Relaxed crystal structures

K3BiAs6Se12 (P-3), relaxed in r2SCAN+rVV10:
{"group": "P-3", "cell": {"a": 9.754, "c": 7.623}, "sites": [["K", "1a", 0, 0, 0], ["K", "2d", "1/3", "2/3", 0.1718], ["Bi", "1b", 0, 0, 0.5], ["As", "6g", 0.156, 0.4548, 0.6313], ["Se", "6g", 0.0636, 0.786, 0.2812], ["Se", "6g", 0.0946, 0.6289, 0.8061]]}

K3BiSe3 (P213), relaxed in r2SCAN+rVV10:
{"group": "P2_13", "cell": {"a": 9.687}, "sites": [["Bi", "4a", 0.2875, 0.2875, 0.2875], ["K", "4a", 0.0656, 0.0656, 0.0656], ["K", "4a", 0.5745, 0.5745, 0.5745], ["K", "4a", 0.8214, 0.8214, 0.8214], ["Se", "12b", 0.0243, 0.2504, 0.364]]}

K3AsSe3 (P213), relaxed in r2SCAN+rVV10:
{"group": "P2_13", "cell": {"a": 9.638}, "sites": [["As", "4a", 0.275, 0.275, 0.275], ["K", "4a", 0.0642, 0.0642, 0.0642], ["K", "4a", 0.5678, 0.5678, 0.5678], ["K", "4a", 0.8258, 0.8258, 0.8258], ["Se", "12b", 0.0379, 0.2553, 0.3517]]}

As4Se6 (Fd-3m), relaxed in r2SCAN+rVV10:
{"group": "Fd-3m", "origin": 1, "cell": {"a": 14.349}, "sites": [["As", "32e", 0.901, 0.901, 0.901], ["Se", "48f", 0.1887, 0, 0]]}

K3Bi7Se12 (P-3), relaxed in r2SCAN+rVV10:
{"group": "P-3", "cell": {"a": 10.496, "c": 7.665}, "sites": [["K", "1a", 0, 0, 0], ["K", "2d", "1/3", "2/3", 0.0626], ["Bi", "1b", 0, 0, 0.5], ["Bi", "6g", 0.1536, 0.4382, 0.5638], ["Se", "6g", 0.0547, 0.7998, 0.2799], ["Se", "6g", 0.0764, 0.615, 0.7636]]}
